Relaxed structures: Pmmn Cu3Al(001) on Fm-3m RbI(100)

5 cells of Cu3Al(001) on 4 of RbI(100), with [010] along [011]; the film is strained by +1.5% and −0.9% in the plane and −0.3% along its normal. The learned potential PET-MAD placed the film on the substrate, for up to three pairs of terminations. DFT then relaxed up to 6 Å on each side of the interface, with the rest of the substrate held and the rest of the film rigid, and the same atoms of each slab alone.

The interface (30 Al, 90 Cu, 20 I and 20 Rb atoms), relaxed in r2SCAN+rVV10:
160
Lattice="5.1726 0 0 0 20.6904 0 0 0 43.2" pbc="T T F"
I 2.586 2.59 7.033
I 2.586 7.763 7.033
I 2.586 12.936 7.033
I 2.586 18.108 7.033
Rb 0.001 0.005 7.057
Rb 0.001 5.177 7.057
Rb 0.001 10.35 7.057
Rb 0.001 15.522 7.057
I 5.168 0.002 10.703
Rb 2.597 2.596 10.695
I 5.168 5.175 10.703
Rb 2.597 7.769 10.695
I 5.168 10.347 10.703
Rb 2.597 12.942 10.695
I 5.168 15.52 10.703
Rb 2.597 18.114 10.695
Rb 0 0 14.36
I 2.586 2.586 14.36
Rb 0 5.173 14.36
I 2.586 7.759 14.36
Rb 0 10.345 14.36
I 2.586 12.931 14.36
Rb 0 15.518 14.36
I 2.586 18.104 14.36
Rb 2.593 2.52 18.022
I 0.006 5.142 18.003
Rb 2.593 7.765 18.022
I 0.007 10.357 17.983
Rb 2.594 12.927 17.992
I 0.008 15.49 18.004
Rb 2.594 18.052 17.991
I 0.007 20.621 17.983
Rb 0.023 5.114 21.607
Rb 0.045 10.488 21.613
I 2.645 17.906 21.648
Rb 0.049 20.433 21.614
I 2.608 2.286 21.656
I 2.606 7.943 21.653
I 2.643 13.021 21.65
Rb 0.074 15.464 21.663
Cu 2.175 13.39 24.445
Cu 2.174 17.557 24.445
Cu 2.182 1.027 24.527
Cu 2.182 9.231 24.532
Cu 4.774 13.392 24.62
Cu 4.773 17.556 24.619
Cu 4.782 1.006 24.675
Cu 2.18 5.129 24.699
Cu 4.785 5.129 24.747
Cu 4.783 9.252 24.676
Al 3.489 3.067 25.232
Al 3.49 7.191 25.232
Cu 0.89 11.317 25.211
Al 3.46 11.316 25.207
Cu 0.883 15.474 25.2
Al 3.452 15.474 25.203
Cu 0.89 19.631 25.21
Al 3.459 19.632 25.207
Cu 0.891 3.071 25.265
Cu 0.891 7.188 25.266
Al 0.923 0.987 26.744
Al 0.923 9.271 26.746
Al 0.925 13.405 26.692
Cu 3.469 13.403 26.747
Al 0.924 17.544 26.692
Cu 3.469 17.546 26.746
Cu 3.475 0.992 26.795
Al 0.904 5.129 26.831
Cu 3.476 9.267 26.796
Cu 3.483 5.129 26.867
Cu 2.191 3.056 27.504
Cu 4.78 3.05 27.515
Cu 2.191 7.202 27.504
Cu 4.78 7.208 27.515
Cu 2.184 11.34 27.495
Cu 4.782 11.341 27.482
Cu 2.18 15.475 27.49
Cu 4.781 15.475 27.474
Cu 2.183 19.609 27.494
Cu 4.782 19.608 27.481
Cu 2.192 13.406 28.95
Cu 4.778 13.406 28.938
Cu 2.192 17.543 28.949
Cu 4.778 17.543 28.938
Cu 2.192 0.99 28.97
Cu 4.779 0.985 28.965
Cu 2.192 5.129 29.001
Cu 4.776 5.129 29.003
Cu 2.192 9.268 28.971
Cu 4.779 9.274 28.966
Cu 0.896 3.061 29.711
Al 3.483 3.06 29.723
Cu 0.896 7.199 29.711
Al 3.483 7.198 29.723
Cu 0.896 11.337 29.711
Al 3.483 11.336 29.723
Cu 0.896 15.475 29.711
Al 3.483 15.474 29.723
Cu 0.896 19.613 29.711
Al 3.483 19.612 29.723
Al 0.898 0.99 31.193
Cu 3.483 0.99 31.203
Al 0.898 5.128 31.193
Cu 3.483 5.128 31.203
Al 0.898 9.266 31.193
Cu 3.483 9.266 31.203
Al 0.898 13.404 31.193
Cu 3.483 13.405 31.203
Al 0.898 17.543 31.193
Cu 3.483 17.543 31.203
Cu 2.188 3.059 31.909
Cu 4.78 3.058 31.909
Cu 2.188 7.197 31.909
Cu 4.78 7.197 31.909
Cu 2.188 11.335 31.909
Cu 4.78 11.335 31.909
Cu 2.188 15.473 31.909
Cu 4.78 15.473 31.909
Cu 2.188 19.611 31.909
Cu 4.78 19.611 31.909
Cu 2.184 0.99 33.399
Cu 4.788 0.989 33.4
Cu 2.184 5.128 33.399
Cu 4.788 5.127 33.4
Cu 2.184 9.266 33.399
Cu 4.788 9.265 33.4
Cu 2.184 13.404 33.399
Cu 4.788 13.403 33.4
Cu 2.184 17.542 33.399
Cu 4.788 17.541 33.4
Cu 0.899 3.058 34.073
Al 3.485 3.059 34.085
Cu 0.899 7.196 34.073
Al 3.485 7.197 34.085
Cu 0.899 11.334 34.073
Al 3.485 11.335 34.085
Cu 0.899 15.472 34.073
Al 3.485 15.473 34.085
Cu 0.899 19.61 34.073
Al 3.485 19.612 34.085
Cu 3.489 0.987 35.633
Cu 3.489 5.125 35.633
Cu 3.489 9.263 35.633
Cu 3.489 13.401 35.633
Cu 3.489 17.539 35.633
Al 0.905 0.988 35.712
Al 0.905 5.127 35.712
Al 0.905 9.265 35.712
Al 0.905 13.403 35.712
Al 0.905 17.541 35.712
Cu 2.206 3.056 36.221
Cu 4.772 3.055 36.218
Cu 2.206 7.194 36.221
Cu 4.772 7.194 36.218
Cu 2.206 11.332 36.221
Cu 4.772 11.332 36.218
Cu 2.206 15.47 36.221
Cu 4.772 15.47 36.218
Cu 2.206 19.608 36.221
Cu 4.772 19.608 36.218

The strained slab of Pmmn Cu3Al(001) alone (30 Al and 90 Cu atoms), relaxed in r2SCAN+rVV10:
120
Lattice="5.1726 0 0 0 20.6904 0 0 0 25.6" pbc="T T F"
Cu 2.18 0.992 6.999
Cu 4.796 0.992 7
Cu 2.18 5.13 6.999
Cu 4.796 5.13 6.999
Cu 2.18 9.268 6.999
Cu 4.796 9.268 6.999
Cu 2.18 13.406 7
Cu 4.796 13.406 7
Cu 2.18 17.544 7
Cu 4.796 17.544 7
Al 3.488 3.061 7.533
Al 3.488 7.199 7.533
Al 3.488 11.337 7.534
Al 3.488 15.475 7.534
Al 3.488 19.613 7.534
Cu 0.902 3.061 7.585
Cu 0.902 7.199 7.585
Cu 0.901 11.337 7.585
Cu 0.901 15.476 7.585
Cu 0.902 19.614 7.585
Al 0.902 0.993 9.124
Al 0.902 5.131 9.124
Al 0.902 9.269 9.124
Al 0.902 13.407 9.124
Al 0.902 17.545 9.124
Cu 3.488 0.993 9.16
Cu 3.488 5.131 9.159
Cu 3.488 9.269 9.16
Cu 3.488 13.407 9.16
Cu 3.488 17.545 9.16
Cu 2.197 3.062 9.839
Cu 4.779 3.062 9.839
Cu 2.197 7.2 9.839
Cu 4.779 7.2 9.839
Cu 2.197 11.338 9.839
Cu 4.779 11.338 9.839
Cu 2.197 15.476 9.839
Cu 4.779 15.476 9.839
Cu 2.197 19.614 9.839
Cu 4.779 19.614 9.839
Cu 2.197 0.994 11.324
Cu 4.78 0.994 11.325
Cu 2.197 5.132 11.324
Cu 4.78 5.132 11.325
Cu 2.197 9.27 11.324
Cu 4.78 9.27 11.325
Cu 2.197 13.408 11.324
Cu 4.78 13.408 11.325
Cu 2.197 17.546 11.324
Cu 4.78 17.546 11.325
Cu 0.901 3.064 12.054
Al 3.488 3.062 12.065
Cu 0.901 7.202 12.054
Al 3.488 7.201 12.065
Cu 0.901 11.34 12.054
Al 3.488 11.339 12.065
Cu 0.901 15.478 12.054
Al 3.488 15.477 12.065
Cu 0.901 19.616 12.054
Al 3.488 19.615 12.065
Al 0.903 0.993 13.535
Cu 3.488 0.993 13.546
Al 0.903 5.131 13.535
Cu 3.488 5.131 13.546
Al 0.903 9.269 13.535
Cu 3.488 9.269 13.546
Al 0.903 13.407 13.535
Cu 3.488 13.407 13.546
Al 0.903 17.545 13.535
Cu 3.488 17.545 13.546
Cu 2.194 3.062 14.252
Cu 4.785 3.061 14.252
Cu 2.194 7.2 14.252
Cu 4.785 7.199 14.252
Cu 2.194 11.338 14.252
Cu 4.785 11.337 14.252
Cu 2.194 15.476 14.252
Cu 4.785 15.475 14.252
Cu 2.194 19.614 14.252
Cu 4.785 19.613 14.252
Cu 2.189 0.992 15.741
Cu 4.793 0.992 15.742
Cu 2.189 5.13 15.741
Cu 4.793 5.13 15.742
Cu 2.189 9.268 15.741
Cu 4.793 9.268 15.742
Cu 2.189 13.406 15.741
Cu 4.793 13.406 15.742
Cu 2.189 17.545 15.741
Cu 4.793 17.544 15.742
Cu 0.904 3.06 16.416
Al 3.49 3.062 16.427
Cu 0.904 7.199 16.416
Al 3.49 7.2 16.427
Cu 0.904 11.337 16.416
Al 3.49 11.338 16.427
Cu 0.904 15.475 16.416
Al 3.49 15.476 16.427
Cu 0.904 19.613 16.416
Al 3.49 19.614 16.427
Cu 3.494 0.99 17.976
Cu 3.494 5.128 17.976
Cu 3.494 9.266 17.976
Cu 3.494 13.404 17.976
Cu 3.494 17.542 17.976
Al 0.91 0.991 18.055
Al 0.91 5.129 18.055
Al 0.91 9.267 18.055
Al 0.91 13.405 18.055
Al 0.91 17.544 18.055
Cu 2.212 3.059 18.564
Cu 4.778 3.058 18.561
Cu 2.212 7.197 18.564
Cu 4.778 7.196 18.561
Cu 2.212 11.335 18.564
Cu 4.778 11.334 18.561
Cu 2.212 15.473 18.564
Cu 4.778 15.473 18.561
Cu 2.212 19.611 18.564
Cu 4.778 19.611 18.561

The interface (30 Al, 90 Cu, 20 I and 20 Rb atoms), relaxed in r2SCAN+rVV10:
160
Lattice="5.1726 0 0 0 20.6904 0 0 0 43.2" pbc="T T F"
Rb 0.001 0.005 6.939
I 2.586 2.59 6.915
Rb 0.001 5.177 6.939
I 2.586 7.763 6.915
Rb 0.001 10.35 6.939
I 2.586 12.936 6.915
Rb 0.001 15.522 6.939
I 2.586 18.108 6.915
I 5.168 0.002 10.585
Rb 2.597 2.596 10.578
I 5.168 5.175 10.585
Rb 2.597 7.769 10.578
I 5.168 10.347 10.585
Rb 2.597 12.942 10.578
I 5.168 15.52 10.585
Rb 2.597 18.114 10.578
Rb 0 0 14.242
I 2.586 2.586 14.242
Rb 0 5.173 14.242
I 2.586 7.759 14.242
Rb 0 10.345 14.242
I 2.586 12.931 14.242
Rb 0 15.518 14.242
I 2.586 18.104 14.242
Rb 2.64 2.591 17.849
Rb 2.636 12.927 17.843
I 0.049 0.032 17.943
I 0.053 5.147 17.947
Rb 2.64 7.723 17.877
I 0.051 10.302 17.904
I 0.047 15.559 17.901
Rb 2.635 18.141 17.879
I 2.666 12.92 21.366
I 2.669 2.6 21.473
I 2.664 7.562 21.516
I 2.671 18.316 21.517
Rb 0.078 10.278 21.573
Rb 0.085 15.576 21.562
Rb 0.083 0.116 21.671
Rb 0.077 5.073 21.685
Al 2.712 2.639 24.485
Al 2.712 6.792 24.519
Al 2.713 19.174 24.529
Cu 0.126 2.639 24.723
Cu 0.124 6.785 24.747
Al 2.713 10.919 24.697
Al 2.714 15.047 24.705
Cu 0.127 19.182 24.75
Cu 0.129 10.917 24.808
Cu 0.129 15.048 24.808
Cu 3.986 0.563 25.249
Cu 1.442 4.714 25.249
Cu 3.984 4.713 25.248
Cu 1.443 0.562 25.253
Cu 1.427 8.848 25.301
Cu 4 8.848 25.301
Cu 1.418 12.981 25.334
Cu 4.011 12.982 25.329
Cu 1.427 17.117 25.306
Cu 4.005 17.118 25.305
Cu 1.443 2.637 26.802
Cu 3.984 2.636 26.803
Cu 1.443 6.772 26.822
Cu 3.987 6.771 26.829
Cu 1.443 19.192 26.827
Cu 3.986 19.193 26.829
Cu 1.43 10.912 26.898
Cu 3.997 10.91 26.897
Cu 1.431 15.054 26.9
Cu 3.998 15.053 26.9
Al 0.128 0.572 27.504
Cu 2.713 0.57 27.531
Al 0.128 4.702 27.504
Cu 2.713 4.703 27.53
Al 0.128 8.834 27.538
Cu 2.714 8.844 27.541
Cu 2.716 12.985 27.548
Al 0.128 17.132 27.542
Cu 2.715 17.122 27.543
Al 0.127 12.982 27.561
Cu 0.129 2.637 29.019
Al 2.714 2.638 29.029
Cu 0.13 6.769 29.033
Al 2.714 6.774 29.038
Cu 0.13 19.198 29.034
Al 2.715 19.193 29.04
Cu 0.129 10.91 29.064
Al 2.715 10.914 29.07
Cu 0.129 15.056 29.067
Al 2.715 15.055 29.071
Cu 1.426 0.571 29.773
Cu 4.005 0.568 29.772
Cu 1.426 4.709 29.773
Cu 4.005 4.706 29.772
Cu 1.426 8.847 29.773
Cu 4.005 8.844 29.772
Cu 1.426 12.985 29.773
Cu 4.005 12.982 29.772
Cu 1.426 17.123 29.773
Cu 4.005 17.12 29.772
Cu 1.419 2.637 31.236
Cu 4.012 2.641 31.236
Cu 1.419 6.775 31.236
Cu 4.012 6.779 31.236
Cu 1.419 10.913 31.236
Cu 4.012 10.917 31.236
Cu 1.419 15.051 31.236
Cu 4.012 15.055 31.236
Cu 1.419 19.189 31.236
Cu 4.012 19.193 31.236
Al 0.129 0.57 31.943
Cu 2.715 0.569 31.948
Al 0.129 4.708 31.943
Cu 2.715 4.707 31.948
Al 0.129 8.846 31.943
Cu 2.715 8.845 31.948
Al 0.129 12.984 31.943
Cu 2.715 12.984 31.948
Al 0.129 17.122 31.943
Cu 2.715 17.122 31.948
Al 2.716 2.638 33.444
Al 2.716 6.776 33.444
Al 2.716 10.914 33.444
Al 2.716 15.052 33.444
Al 2.716 19.19 33.444
Cu 0.129 2.637 33.463
Cu 0.129 6.775 33.463
Cu 0.129 10.913 33.463
Cu 0.129 15.051 33.463
Cu 0.129 19.189 33.463
Cu 1.423 0.567 34.128
Cu 4.009 0.568 34.129
Cu 1.423 4.705 34.128
Cu 4.009 4.706 34.129
Cu 1.423 8.843 34.128
Cu 4.009 8.844 34.129
Cu 1.423 12.981 34.128
Cu 4.009 12.982 34.129
Cu 1.423 17.119 34.128
Cu 4.009 17.12 34.129
Cu 1.429 2.636 35.684
Cu 4.008 2.637 35.682
Cu 1.429 6.774 35.684
Cu 4.008 6.775 35.682
Cu 1.429 10.912 35.684
Cu 4.008 10.913 35.682
Cu 1.429 15.05 35.684
Cu 4.008 15.051 35.682
Cu 1.429 19.188 35.684
Cu 4.008 19.189 35.682
Al 0.13 0.568 36.31
Cu 2.717 0.567 36.264
Al 0.13 4.706 36.31
Cu 2.717 4.705 36.264
Al 0.13 8.844 36.31
Cu 2.717 8.843 36.264
Al 0.13 12.982 36.31
Cu 2.717 12.981 36.264
Al 0.13 17.12 36.31
Cu 2.717 17.119 36.264

The strained slab of Pmmn Cu3Al(001) alone (30 Al and 90 Cu atoms), relaxed in r2SCAN+rVV10:
120
Lattice="5.1726 0 0 0 20.6904 0 0 0 25.6" pbc="T T F"
Cu 0.133 2.638 7.014
Al 2.72 2.638 6.95
Cu 0.133 6.776 7.014
Al 2.72 6.776 6.95
Cu 0.133 10.914 7.014
Al 2.72 10.914 6.95
Cu 0.133 15.052 7.014
Al 2.72 15.052 6.95
Cu 0.133 19.19 7.014
Al 2.72 19.19 6.95
Cu 1.433 0.569 7.588
Cu 4.006 0.569 7.588
Cu 1.433 4.707 7.588
Cu 4.006 4.707 7.588
Cu 1.433 8.845 7.588
Cu 4.006 8.845 7.588
Cu 1.433 12.983 7.588
Cu 4.006 12.983 7.588
Cu 1.433 17.121 7.588
Cu 4.006 17.121 7.588
Cu 1.429 2.638 9.142
Cu 4.009 2.638 9.142
Cu 1.429 6.777 9.141
Cu 4.009 6.776 9.142
Cu 1.429 10.915 9.141
Cu 4.009 10.915 9.142
Cu 1.429 15.053 9.142
Cu 4.009 15.053 9.142
Cu 1.429 19.191 9.141
Cu 4.009 19.191 9.142
Al 0.133 0.569 9.834
Cu 2.719 0.57 9.824
Al 0.133 4.707 9.834
Cu 2.719 4.708 9.824
Al 0.133 8.846 9.834
Cu 2.719 8.846 9.824
Al 0.133 12.984 9.834
Cu 2.719 12.984 9.824
Al 0.133 17.122 9.834
Cu 2.719 17.122 9.824
Cu 0.133 2.639 11.335
Al 2.719 2.639 11.335
Cu 0.133 6.777 11.335
Al 2.719 6.777 11.335
Cu 0.133 10.915 11.335
Al 2.719 10.915 11.335
Cu 0.133 15.053 11.335
Al 2.719 15.053 11.335
Cu 0.133 19.191 11.335
Al 2.719 19.191 11.335
Cu 1.429 0.572 12.067
Cu 4.009 0.569 12.066
Cu 1.429 4.71 12.067
Cu 4.009 4.707 12.066
Cu 1.429 8.848 12.067
Cu 4.009 8.845 12.066
Cu 1.429 12.986 12.067
Cu 4.009 12.983 12.066
Cu 1.429 17.124 12.067
Cu 4.009 17.121 12.066
Cu 1.422 2.638 13.531
Cu 4.016 2.641 13.531
Cu 1.422 6.776 13.531
Cu 4.016 6.779 13.531
Cu 1.422 10.914 13.531
Cu 4.016 10.918 13.531
Cu 1.422 15.052 13.531
Cu 4.016 15.056 13.531
Cu 1.422 19.19 13.531
Cu 4.016 19.194 13.531
Al 0.132 0.571 14.238
Cu 2.719 0.57 14.243
Al 0.132 4.709 14.238
Cu 2.719 4.708 14.243
Al 0.132 8.847 14.238
Cu 2.719 8.846 14.243
Al 0.132 12.985 14.238
Cu 2.719 12.984 14.243
Al 0.132 17.123 14.238
Cu 2.719 17.122 14.243
Al 2.719 2.638 15.739
Al 2.719 6.777 15.739
Al 2.719 10.915 15.739
Al 2.719 15.053 15.739
Al 2.719 19.191 15.739
Cu 0.133 2.638 15.758
Cu 0.133 6.776 15.758
Cu 0.133 10.914 15.758
Cu 0.133 15.052 15.758
Cu 0.133 19.19 15.758
Cu 1.427 0.568 16.423
Cu 4.013 0.569 16.424
Cu 1.427 4.706 16.423
Cu 4.013 4.707 16.424
Cu 1.427 8.844 16.423
Cu 4.013 8.845 16.424
Cu 1.427 12.982 16.423
Cu 4.013 12.983 16.424
Cu 1.427 17.12 16.423
Cu 4.013 17.121 16.424
Cu 1.433 2.636 17.979
Cu 4.011 2.637 17.977
Cu 1.433 6.775 17.979
Cu 4.011 6.776 17.977
Cu 1.433 10.913 17.979
Cu 4.011 10.914 17.977
Cu 1.433 15.051 17.979
Cu 4.011 15.052 17.977
Cu 1.433 19.189 17.979
Cu 4.011 19.19 17.977
Al 0.134 0.569 18.605
Cu 2.72 0.567 18.559
Al 0.134 4.707 18.605
Cu 2.72 4.705 18.559
Al 0.134 8.845 18.605
Cu 2.72 8.844 18.559
Al 0.134 12.983 18.605
Cu 2.72 12.982 18.559
Al 0.134 17.121 18.605
Cu 2.72 17.12 18.559
